Relaxed crystal structures

U2Ru5In (Pbam), relaxed in r2SCAN:
{"group": "Pbam", "cell": {"a": 5.661, "b": 11.247, "c": 4.159}, "sites": [["U", "4g", 0.1856, 0.14, 0], ["Ru", "2b", 0, 0, 0.5], ["Ru", "4g", 0.2142, 0.378, 0], ["Ru", "4h", 0.0532, 0.7527, 0.5], ["In", "2d", 0, 0.5, 0.5]]}

Ru2VIn (P4/mmm), relaxed in r2SCAN:
{"group": "P4/mmm", "cell": {"a": 3.056, "c": 6.37}, "sites": [["Ru", "2g", 0, 0, 0.2211], ["V", "1c", 0.5, 0.5, 0], ["In", "1d", 0.5, 0.5, 0.5]]}

Ru2VIn (Fm-3m), relaxed in r2SCAN:
{"group": "Fm-3m", "cell": {"a": 6.187}, "sites": [["In", "4a", 0, 0, 0], ["V", "4b", 0.5, 0.5, 0.5], ["Ru", "8c", 0.25, 0.25, 0.25]]}

Ru2VIn (Fm-3m), relaxed in HSE06:
{"group": "Fm-3m", "cell": {"a": 6.159}, "sites": [["In", "4a", 0, 0, 0], ["V", "4b", 0.5, 0.5, 0.5], ["Ru", "8c", 0.25, 0.25, 0.25]]}

V2Ru3In (P4/mmm), relaxed in r2SCAN:
{"group": "P4/mmm", "cell": {"a": 3.012, "c": 9.566}, "sites": [["V", "2g", 0, 0, 0.1598], ["Ru", "1c", 0.5, 0.5, 0], ["Ru", "2h", 0.5, 0.5, 0.2994], ["In", "1b", 0, 0, 0.5]]}

V2Ru3In (P-3m1), relaxed in r2SCAN:
{"group": "P-3m1", "cell": {"a": 4.311, "c": 5.367}, "sites": [["In", "1a", 0, 0, 0], ["Ru", "1b", 0, 0, 0.5], ["V", "2d", "1/3", "2/3", 0.3321], ["Ru", "2d", "1/3", "2/3", 0.8078]]}
